Relaxed structures from a DFT study of CH3NH adsorbed on Ni/Si-terminated NiSi(111)

They can include metastable forms and reference structures, such as a clean host or a free molecule. Learned potentials proposed many of the starting structures, and made any amorphous part.

A slab (CH4NNi42Si48), relaxed in rev-vdW-DF2 with the first 51 atoms held:
96
Lattice="12.2077 0 0 -3.6401 9.4845 0 0 0 25" pbc="T T F"
Si 10.925 0.632 6
Si 5.643 3.794 6
Si 0.36 6.955 6
Ni 10.224 2.833 6.214
Ni 4.942 5.995 6.214
Ni -0.341 9.156 6.214
Si 5.426 0.475 6.349
Si 0.144 3.637 6.349
Si 7.069 6.798 6.349
Si 1.746 1.488 6.425
Si 8.671 4.65 6.425
Si 3.389 7.811 6.425
Ni 3.874 2.291 6.56
Ni -1.409 5.453 6.56
Ni 5.516 8.614 6.56
Si 8.455 1.331 6.774
Si 3.172 4.492 6.774
Si -2.11 7.654 6.774
Ni 6.365 2.25 7.511
Ni 1.083 5.412 7.511
Ni 8.008 8.573 7.511
Ni -0.119 1.743 7.78
Ni 6.806 4.905 7.78
Ni 1.523 8.066 7.78
Si 9.998 2.662 8.517
Si 4.716 5.824 8.517
Si -0.567 8.985 8.517
Ni 2.372 1.702 8.731
Ni 9.297 4.863 8.731
Ni 4.015 8.025 8.731
Si 6.102 0.357 8.942
Si 4.499 2.505 8.866
Si 0.82 3.518 8.942
Si -0.783 5.667 8.866
Si 7.745 6.68 8.942
Si 6.142 8.828 8.866
Ni 8.229 1.16 9.077
Ni 2.947 4.321 9.077
Ni -2.336 7.483 9.077
Si 0.603 0.2 9.291
Si 7.528 3.361 9.291
Si 2.246 6.522 9.291
Ni 10.721 1.119 10.028
Ni 5.438 4.28 10.028
Ni 0.156 7.441 10.028
Ni 4.236 0.612 10.296
Ni -1.046 3.773 10.296
Ni 5.879 6.934 10.296
Si 2.147 1.531 11.033
Si 9.072 4.692 11.033
Si 3.789 7.854 11.033
Ni 6.726 0.559 11.225
Ni 8.365 6.876 11.223
Ni 1.423 3.726 11.259
Si 8.867 1.355 11.423
Si 3.573 4.501 11.416
Si -1.705 7.678 11.406
Si 5.172 2.368 11.497
Si -0.117 5.544 11.454
Si 6.814 8.689 11.484
Ni 7.315 3.167 11.579
Ni 2.022 6.331 11.578
Ni -3.256 9.482 11.563
Si -0.324 2.213 11.778
Si 6.604 5.386 11.798
Si 1.327 8.553 11.794
Ni 4.481 6.298 12.542
Ni -0.797 9.466 12.544
Ni 9.758 3.144 12.627
Ni -2.002 5.799 12.818
Ni 4.924 8.926 12.849
Ni 3.275 2.616 12.862
Si 6.557 0.301 13.629
Si 1.235 3.444 13.647
Si 8.193 6.597 13.628
Ni 5.717 2.532 13.725
Ni 0.438 5.683 13.676
Ni 7.372 8.832 13.71
Si 0.934 0.043 13.926
Si 7.837 3.25 13.943
Si 2.571 6.363 13.935
Si 9.496 1.206 13.995
Ni -0.501 1.854 13.953
Si 4.201 4.403 14.031
Ni 6.4 5.04 13.994
Si -1.059 7.558 14.014
Ni 1.148 8.189 13.985
Si 4.196 0.909 14.243
Si 5.835 7.238 14.239
Si -1.146 4.157 14.267
N -1.493 4.028 15.948
H 9.898 3.49 16.236
H 0.157 5.11 16.656
C -0.785 4.689 17.037
H -1.375 5.52 17.462
H -0.546 3.98 17.845

A slab (CH4NNi42Si48), relaxed in rev-vdW-DF2 with the first 51 atoms held:
96
Lattice="12.2077 0 0 -3.6401 9.4845 0 0 0 25" pbc="T T F"
Si 10.925 0.632 6
Si 5.643 3.794 6
Si 0.36 6.955 6
Ni 10.224 2.833 6.214
Ni 4.942 5.995 6.214
Ni -0.341 9.156 6.214
Si 5.426 0.475 6.349
Si 0.144 3.637 6.349
Si 7.069 6.798 6.349
Si 1.746 1.488 6.425
Si 8.671 4.65 6.425
Si 3.389 7.811 6.425
Ni 3.874 2.291 6.56
Ni -1.409 5.453 6.56
Ni 5.516 8.614 6.56
Si 8.455 1.331 6.774
Si 3.172 4.492 6.774
Si -2.11 7.654 6.774
Ni 6.365 2.25 7.511
Ni 1.083 5.412 7.511
Ni 8.008 8.573 7.511
Ni -0.119 1.743 7.78
Ni 6.806 4.905 7.78
Ni 1.523 8.066 7.78
Si 9.998 2.662 8.517
Si 4.716 5.824 8.517
Si -0.567 8.985 8.517
Ni 2.372 1.702 8.731
Ni 9.297 4.863 8.731
Ni 4.015 8.025 8.731
Si 6.102 0.357 8.942
Si 4.499 2.505 8.866
Si 0.82 3.518 8.942
Si -0.783 5.667 8.866
Si 7.745 6.68 8.942
Si 6.142 8.828 8.866
Ni 8.229 1.16 9.077
Ni 2.947 4.321 9.077
Ni -2.336 7.483 9.077
Si 0.603 0.2 9.291
Si 7.528 3.361 9.291
Si 2.246 6.522 9.291
Ni 10.721 1.119 10.028
Ni 5.438 4.28 10.028
Ni 0.156 7.441 10.028
Ni 4.236 0.612 10.296
Ni -1.046 3.773 10.296
Ni 5.879 6.934 10.296
Si 2.147 1.531 11.033
Si 9.072 4.692 11.033
Si 3.789 7.854 11.033
Ni 1.44 3.715 11.223
Ni 8.368 6.882 11.225
Ni 6.705 0.564 11.259
Si 8.856 1.339 11.416
Si 3.578 4.516 11.406
Si -1.699 7.678 11.423
Si 5.166 2.383 11.455
Si -0.111 5.528 11.484
Si 6.814 8.691 11.497
Ni 0.39 0.005 11.579
Ni 7.304 3.17 11.579
Ni 2.026 6.32 11.563
Si -0.322 2.224 11.798
Si 6.609 5.391 11.794
Si 1.319 8.536 11.778
Ni 9.763 3.136 12.542
Ni 4.485 6.304 12.544
Ni -0.808 9.467 12.627
Ni 3.28 2.638 12.818
Ni -2.001 5.764 12.849
Ni 4.917 8.939 12.862
Si 6.518 0.282 13.647
Si 1.268 3.436 13.628
Si 8.199 6.624 13.629
Ni 5.72 2.522 13.677
Ni 0.446 5.671 13.71
Ni 7.359 8.855 13.725
Si 0.912 0.088 13.943
Si 7.854 3.202 13.935
Si 2.577 6.365 13.926
Si 9.483 1.241 14.031
Ni -0.525 1.879 13.993
Si 4.223 4.397 14.015
Ni 6.43 5.028 13.984
Si -1.069 7.529 13.995
Ni 1.141 8.177 13.953
Si -1.091 4.077 14.24
Si 5.839 7.232 14.243
Si 4.137 0.996 14.264
N 3.794 0.853 15.946
H 2.969 0.323 16.229
H 5.462 1.901 16.662
C 4.516 1.487 17.041
H 3.94 2.32 17.481
H 4.748 0.762 17.836

A slab (CH4NNi42Si48), relaxed in rev-vdW-DF2 with the first 51 atoms held:
96
Lattice="12.2077 0 0 -3.6401 9.4845 0 0 0 25" pbc="T T F"
Si 10.925 0.632 6
Si 5.643 3.794 6
Si 0.36 6.955 6
Ni 10.224 2.833 6.214
Ni 4.942 5.995 6.214
Ni -0.341 9.156 6.214
Si 5.426 0.475 6.349
Si 0.144 3.637 6.349
Si 7.069 6.798 6.349
Si 1.746 1.488 6.425
Si 8.671 4.65 6.425
Si 3.389 7.811 6.425
Ni 3.874 2.291 6.56
Ni -1.409 5.453 6.56
Ni 5.516 8.614 6.56
Si 8.455 1.331 6.774
Si 3.172 4.492 6.774
Si -2.11 7.654 6.774
Ni 6.365 2.25 7.511
Ni 1.083 5.412 7.511
Ni 8.008 8.573 7.511
Ni -0.119 1.743 7.78
Ni 6.806 4.905 7.78
Ni 1.523 8.066 7.78
Si 9.998 2.662 8.517
Si 4.716 5.824 8.517
Si -0.567 8.985 8.517
Ni 2.372 1.702 8.731
Ni 9.297 4.863 8.731
Ni 4.015 8.025 8.731
Si 6.102 0.357 8.942
Si 4.499 2.505 8.866
Si 0.82 3.518 8.942
Si -0.783 5.667 8.866
Si 7.745 6.68 8.942
Si 6.142 8.828 8.866
Ni 8.229 1.16 9.077
Ni 2.947 4.321 9.077
Ni -2.336 7.483 9.077
Si 0.603 0.2 9.291
Si 7.528 3.361 9.291
Si 2.246 6.522 9.291
Ni 10.721 1.119 10.028
Ni 5.438 4.28 10.028
Ni 0.156 7.441 10.028
Ni 4.236 0.612 10.296
Ni -1.046 3.773 10.296
Ni 5.879 6.934 10.296
Si 2.147 1.531 11.033
Si 9.072 4.692 11.033
Si 3.789 7.854 11.033
Ni 6.722 0.548 11.228
Ni 1.441 3.717 11.201
Ni 8.383 6.888 11.206
Si 8.857 1.345 11.413
Si 3.568 4.508 11.405
Si -1.696 7.685 11.407
Si 5.167 2.36 11.503
Si -0.11 5.527 11.476
Si 6.817 8.692 11.492
Ni 0.383 0.012 11.575
Ni 7.307 3.172 11.581
Ni 2.03 6.322 11.574
Si -0.315 2.229 11.791
Si 6.629 5.401 11.777
Si 1.306 8.552 11.8
Ni 9.768 3.141 12.543
Ni 4.455 6.289 12.589
Ni -0.803 9.479 12.563
Ni -1.99 5.792 12.84
Ni 3.284 2.643 12.896
Ni 4.92 8.94 12.858
Si 6.534 0.285 13.634
Si 1.244 3.472 13.583
Si 8.208 6.647 13.604
Ni 5.736 2.524 13.745
Ni 0.437 5.723 13.697
Ni 7.365 8.878 13.712
Si 0.927 0.099 13.945
Si 9.492 1.247 14.022
Ni -0.517 1.891 13.981
Si 7.873 3.198 13.952
Si 4.32 4.357 13.977
Ni 6.484 5.036 13.961
Si 2.544 6.514 13.962
Si -1.105 7.581 14.036
Ni 1.089 8.241 14.011
Si -1.084 4.1 14.238
Si 5.875 7.252 14.247
Si 4.174 0.951 14.279
N 3.385 5.401 15.309
H 4.169 5.97 15.681
H 1.907 4.083 16.066
C 2.646 4.802 16.444
H 2.116 5.587 17.002
H 3.352 4.279 17.105

A slab (CH4NNi42Si48), relaxed in rev-vdW-DF2 with the first 51 atoms held:
96
Lattice="12.2077 0 0 -3.6401 9.4845 0 0 0 25" pbc="T T F"
Si 10.925 0.632 6
Si 5.643 3.794 6
Si 0.36 6.955 6
Ni 10.224 2.833 6.214
Ni 4.942 5.995 6.214
Ni -0.341 9.156 6.214
Si 5.426 0.475 6.349
Si 0.144 3.637 6.349
Si 7.069 6.798 6.349
Si 1.746 1.488 6.425
Si 8.671 4.65 6.425
Si 3.389 7.811 6.425
Ni 3.874 2.291 6.56
Ni -1.409 5.453 6.56
Ni 5.516 8.614 6.56
Si 8.455 1.331 6.774
Si 3.172 4.492 6.774
Si -2.11 7.654 6.774
Ni 6.365 2.25 7.511
Ni 1.083 5.412 7.511
Ni 8.008 8.573 7.511
Ni -0.119 1.743 7.78
Ni 6.806 4.905 7.78
Ni 1.523 8.066 7.78
Si 9.998 2.662 8.517
Si 4.716 5.824 8.517
Si -0.567 8.985 8.517
Ni 2.372 1.702 8.731
Ni 9.297 4.863 8.731
Ni 4.015 8.025 8.731
Si 6.102 0.357 8.942
Si 4.499 2.505 8.866
Si 0.82 3.518 8.942
Si -0.783 5.667 8.866
Si 7.745 6.68 8.942
Si 6.142 8.828 8.866
Ni 8.229 1.16 9.077
Ni 2.947 4.321 9.077
Ni -2.336 7.483 9.077
Si 0.603 0.2 9.291
Si 7.528 3.361 9.291
Si 2.246 6.522 9.291
Ni 10.721 1.119 10.028
Ni 5.438 4.28 10.028
Ni 0.156 7.441 10.028
Ni 4.236 0.612 10.296
Ni -1.046 3.773 10.296
Ni 5.879 6.934 10.296
Si 2.147 1.531 11.033
Si 9.072 4.692 11.033
Si 3.789 7.854 11.033
Ni 6.723 0.553 11.223
Ni 1.444 3.72 11.225
Ni 8.348 6.887 11.259
Si 8.861 1.354 11.406
Si 3.584 4.517 11.423
Si -1.709 7.662 11.416
Si 5.172 2.366 11.484
Si -0.11 5.53 11.497
Si 6.808 8.706 11.454
Ni 0.379 0.008 11.578
Ni 7.309 3.158 11.562
Ni 2.033 6.329 11.58
Si -0.316 2.23 11.794
Si 6.601 5.374 11.779
Si 1.321 8.547 11.798
Ni 9.768 3.143 12.544
Ni -0.801 9.46 12.542
Ni 4.475 6.306 12.628
Ni 3.282 2.603 12.849
Ni 4.923 8.961 12.819
Ni -2.007 5.778 12.861
Si 6.551 0.275 13.628
Si 1.275 3.463 13.629
Si 8.161 6.604 13.645
Ni 5.729 2.509 13.71
Ni 0.434 5.693 13.725
Ni 7.365 8.845 13.676
Si 0.93 0.041 13.935
Si 7.86 3.203 13.926
Si 2.555 6.411 13.944
Si 9.506 1.235 14.016
Ni -0.494 1.866 13.985
Si 4.214 4.367 13.994
Ni 6.425 5.015 13.954
Si -1.082 7.564 14.031
Ni 1.118 8.202 13.993
Si 4.191 0.915 14.24
Si -1.086 4.071 14.243
Si 5.782 7.319 14.262
N 5.452 7.167 15.946
H 4.621 6.65 16.234
H 7.152 8.17 16.652
C 6.204 7.769 17.039
H 5.652 8.605 17.502
H 6.434 7.026 17.819

A slab (CH4NNi42Si48), relaxed in rev-vdW-DF2 with the first 51 atoms held:
96
Lattice="12.2077 0 0 -3.6401 9.4845 0 0 0 25" pbc="T T F"
Si 10.925 0.632 6
Si 5.643 3.794 6
Si 0.36 6.955 6
Ni 10.224 2.833 6.214
Ni 4.942 5.995 6.214
Ni -0.341 9.156 6.214
Si 5.426 0.475 6.349
Si 0.144 3.637 6.349
Si 7.069 6.798 6.349
Si 1.746 1.488 6.425
Si 8.671 4.65 6.425
Si 3.389 7.811 6.425
Ni 3.874 2.291 6.56
Ni -1.409 5.453 6.56
Ni 5.516 8.614 6.56
Si 8.455 1.331 6.774
Si 3.172 4.492 6.774
Si -2.11 7.654 6.774
Ni 6.365 2.25 7.511
Ni 1.083 5.412 7.511
Ni 8.008 8.573 7.511
Ni -0.119 1.743 7.78
Ni 6.806 4.905 7.78
Ni 1.523 8.066 7.78
Si 9.998 2.662 8.517
Si 4.716 5.824 8.517
Si -0.567 8.985 8.517
Ni 2.372 1.702 8.731
Ni 9.297 4.863 8.731
Ni 4.015 8.025 8.731
Si 6.102 0.357 8.942
Si 4.499 2.505 8.866
Si 0.82 3.518 8.942
Si -0.783 5.667 8.866
Si 7.745 6.68 8.942
Si 6.142 8.828 8.866
Ni 8.229 1.16 9.077
Ni 2.947 4.321 9.077
Ni -2.336 7.483 9.077
Si 0.603 0.2 9.291
Si 7.528 3.361 9.291
Si 2.246 6.522 9.291
Ni 10.721 1.119 10.028
Ni 5.438 4.28 10.028
Ni 0.156 7.441 10.028
Ni 4.236 0.612 10.296
Ni -1.046 3.773 10.296
Ni 5.879 6.934 10.296
Si 2.147 1.531 11.033
Si 9.072 4.692 11.033
Si 3.789 7.854 11.033
Ni 1.442 3.714 11.229
Ni 8.365 6.879 11.228
Ni 6.706 0.565 11.262
Si 8.856 1.336 11.419
Si 3.575 4.511 11.41
Si -1.704 7.668 11.424
Si 5.169 2.38 11.466
Si -0.115 5.527 11.488
Si 6.81 8.688 11.501
Ni 0.382 0.005 11.575
Ni 7.309 3.166 11.57
Ni 2.02 6.327 11.572
Si -0.321 2.221 11.796
Si 6.608 5.386 11.795
Si 1.33 8.541 11.766
Ni 9.765 3.135 12.542
Ni 4.486 6.301 12.542
Ni -0.798 9.46 12.572
Ni 3.287 2.618 12.836
Ni -1.999 5.775 12.86
Ni 4.912 8.94 12.869
Si 1.273 3.432 13.628
Si 8.196 6.621 13.633
Si 6.506 0.282 13.663
Ni 5.719 2.52 13.681
Ni 0.449 5.674 13.712
Ni 7.36 8.852 13.725
Si 0.927 0.052 13.945
Si 7.85 3.197 13.931
Si 2.582 6.366 13.926
Ni 1.138 8.177 13.939
Si 9.492 1.24 14.034
Ni -0.509 1.864 13.99
Si 4.226 4.393 14.007
Ni 6.431 5.028 13.987
Si -1.066 7.558 14.02
Si -1.08 4.069 14.233
Si 5.837 7.233 14.245
Si 4.115 0.95 14.29
N 3.643 1.094 15.94
H 3.062 1.892 16.195
H 1.092 8.961 16.711
C 3.998 0.222 17.052
H -0.517 9.156 17.438
H 4.448 0.793 17.881
